Relaxed structures from a DFT study of one H2 molecule in amorphous Nb2O5

They can include metastable forms, forms that only their symmetry keeps from distorting, and reference structures, such as a clean host or a free molecule. Many lattices were held, and may come from another functional. Learned potentials proposed many of the starting structures, and made any amorphous part.

A cell of the film with one added H2 (2 H, 30 Nb and 75 O atoms), relaxed in r2SCAN+rVV10:
107
Lattice="11.51 -0.0138 0.5725 -0.0095 10.7479 0.6406 0.5719 0.6494 11.3502" pbc="T T T"
O 5.198 1.592 0.375
Nb 3.171 1.663 0.403
O 10.006 1.403 0.719
O 5.378 5.449 0.67
Nb 2.361 6.628 0.773
O 10.438 5.365 0.927
Nb 5.674 3.283 1.028
Nb 10.075 7.299 0.987
O 3.725 3.341 1.17
O 3.967 7.704 1.369
O 7.432 2.607 1.49
O 0.696 6.991 1.642
O 1.859 1.225 1.67
H 0.47 3.904 1.736
H 1.204 3.856 1.868
O 8.168 10.55 1.915
Nb 8.911 1.68 2.225
O 3.074 5.686 2.238
O 6.334 7.537 2.474
Nb 6.665 9.515 2.513
O 5.78 4.512 2.749
Nb 4.893 6.332 2.691
O 9.487 3.368 2.925
O 9.842 7.59 2.897
O 0.874 9.404 3.037
O 10.705 0.862 3.131
Nb 0.849 0.559 3.154
O 5.396 2.172 3.312
O 5.473 10.437 3.5
O 8.21 5.827 3.729
O 2.944 0.378 3.894
O 8.254 1.008 3.882
Nb 11.642 7.792 3.931
O 4.18 7.737 4.001
O 7.811 9.013 4.058
O 0.889 2.164 4.259
Nb 4.595 0.664 4.42
Nb 9.17 4.327 4.482
O 1.276 6.961 4.521
Nb 5.605 3.685 4.574
O 10.923 4.813 4.678
O 4.982 5.594 4.651
Nb 8.447 7.427 4.717
O 7.407 3.317 4.95
O 4.138 2.529 5.231
O 10.196 8.122 5.315
O 1.754 4.502 5.46
O 0.447 10.266 5.5
O 6.736 7.34 5.711
Nb 4.853 7.407 5.691
O 6.446 0.573 5.762
Nb 8.273 1.233 5.787
O 9.748 2.795 5.753
O 4.765 9.417 5.839
Nb 11.713 3.363 6.018
O 8.866 5.897 6.164
Nb 1.309 6.133 6.332
O 5.501 3.932 6.634
O 4.166 0.644 6.664
O 3.268 6.602 6.666
O 0.409 7.748 6.776
O 9.36 10.592 6.899
O 0.551 2.559 7.082
Nb 4.447 2.543 7.268
O 11.129 5.165 7.263
Nb 10.916 9.339 7.271
O 7.868 1.933 7.559
Nb 5.411 9.872 7.69
O 2.832 3.194 7.817
O 4.969 7.947 7.8
Nb 9.336 5.867 8.01
O 9.425 8.014 8.14
O 7.185 9.568 8.231
O 8.542 4.262 8.418
O 1.656 5.914 8.36
O 2.492 8.583 8.659
O 5.538 2.256 8.816
Nb 3.358 6.813 8.753
Nb 1.341 2.411 8.872
O 11.562 9.887 8.909
O 4.773 5.545 8.978
O 1.904 0.613 9.129
Nb 7.37 2.848 9.12
O 7.708 6.587 9.139
O 4.819 10.129 9.456
O 11.051 1.489 9.643
O 10.452 5.949 9.598
Nb 8.215 8.67 9.563
Nb 1.366 9.522 9.805
O 0.514 3.819 9.882
Nb 6.074 6.364 10.166
O 8.938 10.215 10.239
O 8.341 1.908 10.299
O 2.792 2.779 10.283
O 6.72 4.382 10.441
O 4.306 7.532 10.395
O 6.576 8.276 10.499
Nb 11.917 5.655 10.665
O 2.376 6.087 10.693
Nb 9.931 0.719 10.817
O 11.941 7.799 10.808
O 2.593 9.103 11.274
Nb 4.839 9.673 11.3
O 9.114 7.936 11.419
O 11.129 9.9 11.845
O 3.993 11.167 11.929
O 6.439 10.235 12.118

A cell of the film with one added H2 (2 H, 30 Nb and 75 O atoms), relaxed in r2SCAN+rVV10:
107
Lattice="11.51 -0.0138 0.5725 -0.0095 10.7479 0.6406 0.5719 0.6494 11.3502" pbc="T T T"
Nb 3.155 1.666 0.404
O 9.979 1.402 0.724
O 5.301 5.438 0.666
Nb 2.367 6.633 0.77
O 10.503 5.38 0.944
Nb 5.655 3.282 1.028
H 8.156 4.676 0.965
Nb 10.112 7.32 0.989
H 7.746 5.292 1.051
O 3.724 3.327 1.21
O 3.964 7.706 1.37
O 7.376 2.495 1.515
O 0.706 7.015 1.64
O 1.806 1.268 1.656
O 8.185 10.492 1.919
Nb 8.881 1.639 2.24
O 3.051 5.693 2.251
O 6.331 7.514 2.45
Nb 6.662 9.488 2.511
O 5.781 4.511 2.748
Nb 4.877 6.324 2.694
O 9.441 3.351 2.911
O 9.852 7.593 2.901
O 0.887 9.414 3.043
Nb 0.836 0.569 3.147
O 10.682 0.838 3.139
O 5.384 2.17 3.314
O 5.486 10.436 3.496
O 8.213 5.83 3.739
O 2.944 0.378 3.865
O 8.238 0.979 3.909
Nb 11.646 7.803 3.932
O 4.196 7.743 4
O 7.789 8.986 4.074
O 0.878 2.167 4.257
Nb 4.588 0.658 4.412
Nb 9.162 4.313 4.469
O 1.271 6.955 4.518
Nb 5.597 3.68 4.574
O 10.919 4.795 4.663
O 4.969 5.588 4.65
Nb 8.455 7.418 4.738
O 7.4 3.315 4.952
O 4.128 2.521 5.229
O 10.202 8.128 5.323
O 1.752 4.504 5.46
O 0.447 10.275 5.504
O 6.737 7.317 5.732
Nb 4.86 7.406 5.695
O 6.429 0.603 5.797
Nb 8.273 1.237 5.806
O 9.739 2.793 5.754
O 4.781 9.421 5.834
Nb 11.711 3.372 6.016
O 8.871 5.892 6.177
Nb 1.308 6.138 6.334
O 5.492 3.926 6.628
O 4.136 0.633 6.662
O 3.27 6.605 6.665
O 0.422 7.757 6.776
O 9.357 10.592 6.914
O 0.543 2.569 7.084
Nb 4.439 2.533 7.261
O 11.132 5.174 7.263
Nb 10.919 9.346 7.271
O 7.883 1.932 7.583
Nb 5.405 9.884 7.691
O 2.83 3.198 7.808
O 4.965 7.959 7.797
Nb 9.328 5.864 8.025
O 9.431 8.012 8.149
O 7.179 9.563 8.232
O 8.535 4.259 8.432
O 1.661 5.922 8.363
O 2.498 8.595 8.648
Nb 3.361 6.828 8.748
O 5.539 2.248 8.804
Nb 1.341 2.419 8.867
O 11.567 9.898 8.908
O 4.78 5.56 8.968
O 1.914 0.627 9.129
Nb 7.362 2.843 9.137
O 7.71 6.59 9.146
O 4.825 10.144 9.466
O 11.055 1.495 9.647
O 10.449 5.935 9.613
Nb 8.215 8.674 9.563
Nb 1.372 9.535 9.798
O 0.529 3.819 9.897
Nb 6.066 6.368 10.169
O 8.941 10.224 10.231
O 8.334 1.904 10.318
O 2.812 2.795 10.272
O 6.714 4.389 10.448
O 4.306 7.553 10.385
O 6.587 8.271 10.517
Nb 11.931 5.659 10.664
O 2.392 6.081 10.701
Nb 9.931 0.721 10.815
O 11.96 7.803 10.794
O 2.598 9.111 11.266
Nb 4.827 9.686 11.306
O 9.155 7.967 11.415
O 5.747 2.254 11.684
O 11.159 9.911 11.839
O 3.97 11.167 11.962
O 6.427 10.246 12.12

A cell of the film with one added H2 (2 H, 30 Nb and 75 O atoms), relaxed in r2SCAN+rVV10:
107
Lattice="11.51 -0.0138 0.5725 -0.0095 10.7479 0.6406 0.5719 0.6494 11.3502" pbc="T T T"
Nb 3.162 1.7 0.405
O 5.191 1.567 0.509
O 10.016 1.411 0.712
O 5.453 5.505 0.68
Nb 2.363 6.654 0.754
O 10.468 5.362 0.938
Nb 5.698 3.289 1.014
O 3.733 3.444 0.954
Nb 10.087 7.295 0.994
O 3.978 7.727 1.364
O 7.457 2.632 1.486
O 0.704 7.004 1.646
O 1.881 1.327 1.714
O 8.168 10.575 1.918
Nb 8.93 1.69 2.216
O 3.087 5.718 2.216
O 6.343 7.558 2.487
Nb 6.667 9.528 2.525
O 5.718 4.48 2.735
Nb 4.903 6.341 2.68
O 9.498 3.371 2.935
O 9.856 7.586 2.906
H 2.918 3.644 3.002
O 0.9 9.421 3.03
O 10.719 0.854 3.115
Nb 0.857 0.567 3.16
O 5.385 2.148 3.344
Nb 0.146 7.823 3.359
O 5.47 10.411 3.535
H 2.78 3.394 3.689
O 8.2 5.832 3.721
O 2.932 0.384 3.917
O 8.265 1.019 3.877
O 4.175 7.733 3.998
O 7.844 9.031 4.048
O 0.826 2.137 4.31
Nb 4.589 0.647 4.45
Nb 9.151 4.33 4.481
O 1.28 6.957 4.518
Nb 5.576 3.672 4.581
O 5.005 5.599 4.642
O 10.906 4.81 4.691
Nb 8.454 7.435 4.706
O 7.38 3.324 4.941
O 4.152 2.495 5.282
O 10.207 8.127 5.315
O 1.728 4.486 5.488
O 0.447 10.251 5.491
O 6.458 0.506 5.735
Nb 4.853 7.401 5.685
O 6.738 7.37 5.693
Nb 8.26 1.216 5.774
O 9.708 2.806 5.771
O 4.721 9.399 5.862
Nb 11.665 3.366 6.047
O 8.855 5.915 6.16
Nb 1.317 6.133 6.331
O 4.198 0.634 6.7
O 5.484 3.935 6.652
O 3.272 6.59 6.666
O 0.414 7.744 6.778
O 9.364 10.594 6.898
O 0.51 2.572 7.106
Nb 4.449 2.542 7.31
O 11.115 5.18 7.27
Nb 10.914 9.331 7.261
O 7.815 1.924 7.542
Nb 5.421 9.843 7.699
O 2.815 3.177 7.815
O 4.989 7.917 7.813
Nb 9.34 5.877 8.004
O 9.425 8.009 8.135
O 7.199 9.557 8.232
O 8.542 4.265 8.403
O 1.659 5.907 8.359
O 2.508 8.574 8.651
Nb 3.372 6.788 8.758
O 5.526 2.288 8.877
Nb 1.327 2.399 8.881
O 11.558 9.879 8.903
O 4.771 5.523 9.003
O 1.908 0.598 9.104
Nb 7.38 2.854 9.106
O 7.71 6.587 9.15
O 4.841 10.126 9.464
O 10.441 5.958 9.609
Nb 8.221 8.664 9.572
O 11.051 1.467 9.651
Nb 1.374 9.512 9.777
O 0.498 3.819 9.882
Nb 6.082 6.376 10.18
O 8.343 1.913 10.29
O 2.754 2.75 10.28
O 8.936 10.213 10.251
O 4.314 7.526 10.395
O 6.732 4.376 10.453
O 6.583 8.291 10.5
Nb 11.915 5.653 10.659
O 2.372 6.093 10.694
Nb 9.927 0.707 10.829
O 11.944 7.804 10.807
O 2.603 9.116 11.268
Nb 4.841 9.706 11.313
O 9.124 7.926 11.427
O 11.122 9.898 11.861
O 3.985 11.199 11.922
O 6.443 10.258 12.128

A cell of the film with one added H2 (2 H, 30 Nb and 75 O atoms), relaxed in r2SCAN+rVV10:
107
Lattice="11.51 -0.0138 0.5725 -0.0095 10.7479 0.6406 0.5719 0.6494 11.3502" pbc="T T T"
Nb 3.168 1.643 0.385
O 5.309 5.413 0.643
O 9.995 1.38 0.707
Nb 2.383 6.611 0.75
O 10.526 5.363 0.928
Nb 5.668 3.259 1.004
Nb 10.127 7.301 0.967
O 3.74 3.302 1.197
H 8.025 4.787 1.258
O 3.982 7.683 1.347
O 7.379 2.457 1.501
O 1.819 1.251 1.639
O 0.724 6.998 1.621
O 8.202 10.468 1.898
Nb 8.895 1.622 2.22
O 3.068 5.673 2.231
O 6.347 7.497 2.43
Nb 6.676 9.47 2.49
O 5.813 4.491 2.724
Nb 4.898 6.3 2.667
O 9.445 3.336 2.891
O 9.868 7.578 2.879
O 0.903 9.397 3.022
Nb 0.851 0.55 3.128
O 10.696 0.822 3.124
O 5.392 2.152 3.293
Nb 0.152 7.8 3.339
O 5.502 10.42 3.476
O 8.233 5.809 3.709
O 2.958 0.355 3.846
O 8.253 0.959 3.889
O 4.214 7.724 3.975
O 7.805 8.969 4.054
O 0.898 2.147 4.241
Nb 4.602 0.637 4.392
Nb 9.176 4.294 4.455
O 1.286 6.939 4.499
Nb 5.61 3.66 4.552
O 10.936 4.772 4.641
O 4.976 5.564 4.623
Nb 8.471 7.399 4.71
O 7.414 3.296 4.933
O 4.142 2.499 5.21
O 10.216 8.108 5.301
O 1.766 4.485 5.442
O 0.461 10.254 5.485
O 9.755 2.772 5.734
O 6.75 7.291 5.7
Nb 4.874 7.386 5.669
O 6.444 0.583 5.777
Nb 8.287 1.216 5.785
O 4.798 9.4 5.812
Nb 11.725 3.351 5.996
O 8.885 5.871 6.151
Nb 1.323 6.12 6.313
O 4.151 0.612 6.642
O 5.504 3.907 6.606
O 3.283 6.588 6.642
O 0.432 7.736 6.758
O 9.37 10.57 6.894
O 0.555 2.551 7.065
Nb 4.454 2.514 7.24
O 11.144 5.156 7.243
Nb 10.933 9.326 7.252
O 7.901 1.911 7.563
Nb 5.42 9.863 7.671
O 2.844 3.176 7.79
O 4.982 7.938 7.776
Nb 9.345 5.845 8.002
O 9.444 7.99 8.129
O 7.194 9.543 8.214
O 1.675 5.903 8.342
O 8.547 4.242 8.407
O 2.513 8.578 8.625
Nb 3.375 6.81 8.726
O 5.556 2.227 8.78
Nb 1.354 2.399 8.848
O 4.792 5.54 8.946
O 11.579 9.879 8.889
O 1.927 0.606 9.11
Nb 7.378 2.823 9.114
O 7.725 6.569 9.132
O 4.841 10.124 9.446
Nb 8.229 8.653 9.546
O 11.068 1.475 9.627
O 10.458 5.911 9.597
Nb 1.387 9.514 9.777
O 0.544 3.799 9.877
Nb 6.077 6.349 10.148
O 8.951 10.202 10.218
O 8.351 1.887 10.298
O 2.825 2.775 10.254
O 6.726 4.368 10.423
O 4.32 7.533 10.362
O 6.6 8.251 10.499
Nb 11.945 5.639 10.644
O 2.407 6.06 10.681
Nb 9.945 0.702 10.796
O 11.974 7.783 10.77
O 2.612 9.089 11.245
Nb 4.84 9.666 11.286
O 9.171 7.938 11.391
O 5.758 2.234 11.653
O 11.174 9.89 11.817
H 8.558 5.642 11.894
O 3.98 11.144 11.947
O 6.439 10.229 12.101

A cell of the film with one added H2 (2 H, 30 Nb and 75 O atoms), relaxed in r2SCAN+rVV10:
107
Lattice="11.51 -0.0138 0.5725 -0.0095 10.7479 0.6406 0.5719 0.6494 11.3502" pbc="T T T"
H 0.44 0.335 0.274
Nb 3.209 1.694 0.446
O 5.219 1.566 0.474
O 9.994 1.402 0.707
O 5.461 5.474 0.689
Nb 2.376 6.613 0.776
H 0.919 10.538 0.801
O 10.487 5.33 0.945
Nb 5.725 3.284 1.032
O 3.77 3.424 1.039
Nb 10.09 7.266 0.995
O 3.979 7.692 1.378
O 7.469 2.603 1.515
O 0.722 6.992 1.655
O 2.005 1.367 1.837
O 8.182 10.541 1.929
Nb 8.956 1.676 2.236
O 3.092 5.672 2.24
O 6.348 7.53 2.497
Nb 6.682 9.506 2.537
Nb 4.912 6.317 2.7
O 5.774 4.481 2.754
O 9.519 3.359 2.941
O 9.87 7.563 2.912
O 10.783 0.881 3.111
O 0.927 9.405 3.083
Nb 0.906 0.565 3.197
O 5.387 2.148 3.337
Nb 0.16 7.806 3.37
O 5.492 10.409 3.542
O 8.225 5.804 3.733
O 8.308 0.972 3.889
O 2.96 0.306 3.977
O 4.195 7.712 4.02
O 7.842 8.994 4.066
O 0.9 2.125 4.346
Nb 4.615 0.635 4.463
Nb 9.187 4.307 4.5
O 1.292 6.933 4.523
Nb 5.611 3.656 4.589
O 10.944 4.781 4.693
O 5.007 5.569 4.659
Nb 8.471 7.403 4.719
O 7.417 3.286 4.945
O 4.145 2.502 5.262
O 10.222 8.112 5.325
O 1.768 4.48 5.486
O 0.449 10.263 5.525
O 6.762 7.316 5.714
Nb 4.879 7.38 5.706
O 6.472 0.524 5.756
Nb 8.284 1.202 5.785
O 9.752 2.78 5.779
O 4.781 9.378 5.875
Nb 11.709 3.356 6.063
O 8.891 5.877 6.164
Nb 1.34 6.118 6.341
O 4.211 0.62 6.695
O 5.525 3.901 6.652
O 3.298 6.569 6.683
O 0.438 7.732 6.78
O 9.366 10.566 6.916
O 0.533 2.579 7.138
Nb 4.464 2.52 7.3
O 11.147 5.166 7.271
Nb 10.919 9.31 7.27
O 7.858 1.906 7.559
Nb 5.436 9.826 7.721
O 2.848 3.17 7.843
O 5.007 7.9 7.833
Nb 9.359 5.854 8.017
O 9.437 7.98 8.142
O 7.209 9.534 8.234
O 8.559 4.245 8.412
O 1.677 5.883 8.372
O 2.521 8.545 8.635
Nb 3.392 6.75 8.774
O 5.546 2.258 8.862
Nb 1.367 2.361 8.897
O 11.544 9.843 8.924
O 1.966 0.558 9.021
O 4.792 5.491 9.002
Nb 7.392 2.833 9.113
O 7.718 6.561 9.145
O 4.844 10.111 9.486
O 10.462 5.918 9.612
Nb 8.231 8.633 9.583
O 11.096 1.421 9.683
Nb 1.399 9.474 9.756
O 0.527 3.784 9.908
Nb 6.098 6.35 10.186
O 8.352 1.891 10.298
O 2.78 2.709 10.319
O 8.924 10.194 10.251
O 4.323 7.493 10.404
O 6.754 4.364 10.462
O 6.593 8.262 10.506
Nb 11.936 5.614 10.671
O 2.393 6.052 10.713
Nb 9.922 0.677 10.827
O 11.965 7.775 10.82
O 2.614 9.088 11.264
Nb 4.834 9.69 11.336
O 9.13 7.881 11.414
O 11.072 9.846 11.857
O 3.991 11.169 11.99
O 6.445 10.225 12.143

A cell of the film with one added H2 (2 H, 30 Nb and 75 O atoms), relaxed in r2SCAN+rVV10:
107
Lattice="11.51 -0.0138 0.5725 -0.0095 10.7479 0.6406 0.5719 0.6494 11.3502" pbc="T T T"
O 5.165 1.576 0.411
Nb 3.139 1.674 0.373
O 5.372 5.452 0.647
O 9.991 1.394 0.703
Nb 2.343 6.618 0.759
O 10.44 5.358 0.907
Nb 5.649 3.28 1.014
Nb 10.054 7.291 0.964
O 3.69 3.365 1.097
O 3.976 7.668 1.313
O 7.412 2.618 1.458
O 0.68 6.996 1.625
O 1.852 1.199 1.653
O 8.134 10.564 1.893
Nb 8.896 1.701 2.201
O 3.047 5.689 2.232
O 6.314 7.546 2.464
Nb 6.637 9.535 2.501
H 2.89 9.671 2.46
O 5.749 4.508 2.726
Nb 4.883 6.332 2.662
O 9.446 3.399 2.891
O 9.791 7.546 2.874
H 3.233 9.313 3.009
O 0.635 9.437 3.013
O 10.69 0.96 3.134
Nb 0.817 0.586 3.154
O 5.361 2.186 3.298
O 5.454 10.449 3.51
O 8.143 5.817 3.731
O 8.234 1.011 3.846
O 2.903 0.429 3.936
Nb 11.572 7.768 3.912
O 4.165 7.718 3.984
O 7.791 9.015 4.032
O 0.878 2.205 4.23
Nb 4.571 0.685 4.419
Nb 9.151 4.337 4.462
O 1.266 7.012 4.51
Nb 5.592 3.695 4.564
O 10.902 4.848 4.638
O 4.991 5.599 4.641
Nb 8.4 7.424 4.702
O 7.389 3.303 4.931
O 4.128 2.552 5.231
O 10.145 8.095 5.312
O 1.737 4.528 5.435
O 0.415 10.289 5.489
O 6.439 0.547 5.721
O 9.736 2.812 5.725
Nb 4.833 7.402 5.678
O 6.718 7.36 5.721
Nb 8.248 1.239 5.752
O 4.716 9.413 5.822
Nb 11.694 3.39 6
O 8.832 5.876 6.15
Nb 1.291 6.159 6.301
O 5.503 3.94 6.635
O 3.25 6.602 6.645
O 4.175 0.66 6.651
O 0.388 7.767 6.768
O 9.335 10.603 6.878
O 0.525 2.572 7.054
O 11.111 5.188 7.23
Nb 4.437 2.559 7.267
Nb 10.89 9.351 7.263
O 7.832 1.94 7.522
Nb 5.403 9.864 7.655
O 2.81 3.194 7.801
O 4.955 7.935 7.781
Nb 9.313 5.873 7.989
O 9.402 8.016 8.121
O 7.172 9.559 8.203
O 1.638 5.921 8.337
O 8.541 4.259 8.415
O 2.476 8.586 8.635
Nb 3.344 6.803 8.73
O 5.515 2.263 8.821
Nb 1.314 2.41 8.849
O 11.534 9.893 8.899
O 4.746 5.528 8.96
O 1.877 0.612 9.104
Nb 7.357 2.851 9.094
O 7.679 6.583 9.114
O 4.811 10.111 9.415
Nb 8.191 8.665 9.546
O 11.024 1.483 9.619
O 10.434 5.965 9.574
Nb 1.357 9.515 9.783
Nb 6.051 6.356 10.145
O 8.905 10.21 10.23
O 8.318 1.905 10.274
O 2.734 2.794 10.267
O 11.977 3.804 10.418
O 6.688 4.369 10.422
O 4.284 7.523 10.361
O 6.551 8.275 10.477
Nb 11.899 5.652 10.635
O 2.352 6.073 10.688
Nb 9.91 0.713 10.799
O 11.929 7.803 10.789
O 2.587 9.104 11.26
Nb 4.813 9.668 11.257
O 9.097 7.916 11.388
O 11.095 9.893 11.836
O 3.979 11.207 11.786
O 6.392 10.232 12.118

A cell of the film with one added H2 (2 H, 30 Nb and 75 O atoms), relaxed in r2SCAN+rVV10:
107
Lattice="11.3899 -0.5111 0.0413 -0.4884 11.5831 0.5263 0.0426 0.534 10.9137" pbc="T T T"
O 10.032 0.428 0.277
O 3.238 2.215 0.832
O 10.058 7.06 0.834
O 7.424 7.284 0.83
Nb 0.553 8.477 0.792
O 2.591 4.684 0.88
O 0.865 6.574 0.948
O 7.319 -0.002 0.982
O -0.025 3.907 1.114
O 8.523 4.843 1.242
Nb 10.421 5.074 1.24
Nb 6.65 5.41 1.247
Nb 3.051 6.439 1.195
O 4.879 6.384 1.249
O 2.506 8.489 1.431
O 4.933 9.684 1.397
Nb 1.664 3.038 1.524
O 5.864 3.769 1.675
Nb 8.9 -0.156 1.822
O 8.956 9.596 1.834
O 5.506 1.172 2.277
O 0.117 9.068 2.548
O 0.765 1.549 2.586
Nb 5.286 10.94 2.818
O 9.004 1.269 3.026
O 10.6 5.363 3.069
O 2.769 6.377 3.117
O 3.282 10.698 3.139
O 2.097 3.674 3.221
O 6.705 5.871 3.166
O 8.745 7.622 3.339
Nb 5.487 2.801 3.35
O 7.087 10.362 3.6
Nb 10.184 8.61 3.913
O 4.593 4.37 3.971
O 9.895 10.503 4.095
Nb 0.378 0.771 4.223
O 7.101 2.829 4.183
O 4.114 1.884 4.391
Nb 2.859 5.039 4.388
Nb 7.43 6.828 4.546
O 5.842 8.219 4.637
O 9.961 3.486 4.761
O 5.001 10.74 4.799
Nb 8.817 2.014 4.928
O 1.016 10.771 4.89
Nb 10.663 5.272 5.049
Nb 2.924 10.446 4.959
O 1.09 5.409 5.113
O 10.834 7.323 5.088
O 7.668 0.342 5.206
O 10.335 0.893 5.337
O 8.694 5.728 5.275
O 1.583 1.631 5.436
O 3.195 8.709 5.517
O 8.242 8.636 5.614
Nb 6.79 10.189 5.583
O 3.779 6.196 5.745
Nb 3.341 1.735 6.172
Nb 4.812 7.763 6.172
O 3.041 3.86 6.313
O 6.504 6.607 6.326
O 5.312 2.26 6.624
O 3.114 11.458 6.588
O 8.13 2.476 6.687
O 10.659 4.996 7.04
O 5.485 9.489 6.963
O 10.409 9.211 7.244
O 7.802 10.204 7.471
Nb 3.58 5.116 7.642
Nb 8.677 8.377 7.569
O 5.47 4.571 7.734
Nb 6.577 2.567 7.833
O 1.522 9.564 7.835
O 2.093 6.422 7.875
O 8.642 6.457 7.986
O 4.705 6.916 8.007
O 3.053 1.714 8.115
O 6.777 0.617 8.227
O 0.108 0.462 8.401
Nb 6.648 6.085 8.389
O 7.715 4.232 8.521
Nb 9.646 4.587 8.512
O 6.985 8.125 8.616
O 10.242 2.739 8.845
Nb 1.957 8.019 8.809
Nb -0.116 10.148 8.874
Nb 6.376 10.334 8.854
O 3.213 4.159 9.169
O 9.397 8.857 9.335
O 5.42 2.535 9.523
O 4.604 9.919 9.501
O 0.274 8.129 9.55
Nb 11.108 1.339 9.716
Nb 3.634 2.314 9.866
O 10.28 5.294 10.026
O 6.419 5.864 10.19
O 3.155 7.781 10.239
O 1.674 10.017 10.27
O 7.445 10.215 10.328
O 1.272 2.462 10.369
O 3.776 0.429 10.49
O 10.784 9.842 10.934
H 7.671 2.718 10.995
H 8.247 3.191 11.024
Nb 3.557 10.2 11.043
Nb 8.749 8.998 11.277

A cell of the film with one added H2 (2 H, 30 Nb and 75 O atoms), relaxed in r2SCAN+rVV10:
107
Lattice="11.3899 -0.5111 0.0413 -0.4884 11.5831 0.5263 0.0426 0.534 10.9137" pbc="T T T"
O 10.034 0.455 0.286
O 3.226 2.204 0.849
O 10.058 7.057 0.831
O 7.434 7.278 0.824
Nb 0.555 8.468 0.789
O 2.592 4.673 0.89
O 7.336 0.042 1.007
O 0.865 6.568 0.951
O -0.024 3.903 1.104
O 8.523 4.81 1.203
Nb 10.413 5.066 1.212
Nb 6.651 5.401 1.229
Nb 3.052 6.425 1.192
O 4.882 6.373 1.25
O 2.515 8.483 1.43
O 4.946 9.708 1.396
Nb 1.658 3.031 1.54
O 5.886 3.755 1.67
Nb 8.92 -0.142 1.843
O 8.96 9.604 1.832
O 5.498 1.182 2.296
O 0.123 9.072 2.541
O 0.753 1.546 2.595
Nb 5.292 10.954 2.824
O 9.02 1.276 3.049
O 10.581 5.348 3.057
O 2.765 6.375 3.117
O 3.282 10.701 3.139
O 2.093 3.665 3.234
O 6.726 5.859 3.153
O 8.739 7.624 3.332
Nb 5.503 2.815 3.363
O 7.09 10.365 3.601
Nb 10.18 8.617 3.896
O 4.594 4.382 3.954
O 9.89 10.508 4.092
Nb 0.376 0.771 4.238
O 7.113 2.841 4.209
O 4.135 1.902 4.41
Nb 2.854 5.042 4.39
Nb 7.428 6.825 4.536
O 5.843 8.213 4.63
O 9.959 3.483 4.798
O 4.999 10.735 4.799
O 1.01 10.769 4.892
Nb 8.817 2.01 4.965
Nb 10.658 5.28 5.021
Nb 2.919 10.44 4.955
O 1.086 5.415 5.103
O 10.832 7.333 5.071
O 7.66 0.34 5.203
O 8.698 5.735 5.275
O 10.335 0.881 5.361
O 1.59 1.634 5.434
O 3.191 8.702 5.509
O 8.239 8.638 5.609
Nb 6.786 10.187 5.583
O 3.777 6.19 5.744
Nb 3.349 1.736 6.178
Nb 4.809 7.757 6.164
O 3.044 3.859 6.315
O 6.499 6.596 6.317
O 3.115 11.458 6.579
O 5.315 2.268 6.656
O 8.133 2.435 6.73
O 10.676 5.031 7.029
O 5.478 9.479 6.959
O 10.416 9.221 7.241
O 7.793 10.202 7.469
Nb 3.581 5.115 7.647
Nb 8.688 8.393 7.56
O 5.466 4.572 7.754
O 1.526 9.575 7.837
Nb 6.574 2.559 7.875
O 2.092 6.425 7.861
O 8.651 6.476 7.977
O 4.702 6.92 8
O 3.038 1.71 8.116
O 6.7 0.569 8.197
O 0.1 0.468 8.409
Nb 6.653 6.094 8.379
O 7.731 4.256 8.501
Nb 9.665 4.621 8.492
O 6.985 8.123 8.614
O 10.281 2.773 8.835
Nb 1.959 8.018 8.801
Nb -0.11 10.153 8.878
Nb 6.353 10.305 8.851
O 3.194 4.161 9.171
O 9.399 8.868 9.332
O 5.384 2.536 9.529
O 0.275 8.131 9.542
O 4.587 9.878 9.516
Nb 11.107 1.354 9.714
Nb 3.597 2.313 9.873
H 8.173 2.302 9.851
O 10.304 5.318 10.012
H 7.634 1.887 10.168
O 6.414 5.865 10.18
O 3.138 7.743 10.238
O 1.676 10.01 10.272
O 7.439 10.219 10.328
O 1.28 2.451 10.364
O 3.763 0.428 10.489
O 10.787 9.838 10.936
Nb 3.556 10.203 11.056
Nb 8.746 9.008 11.271
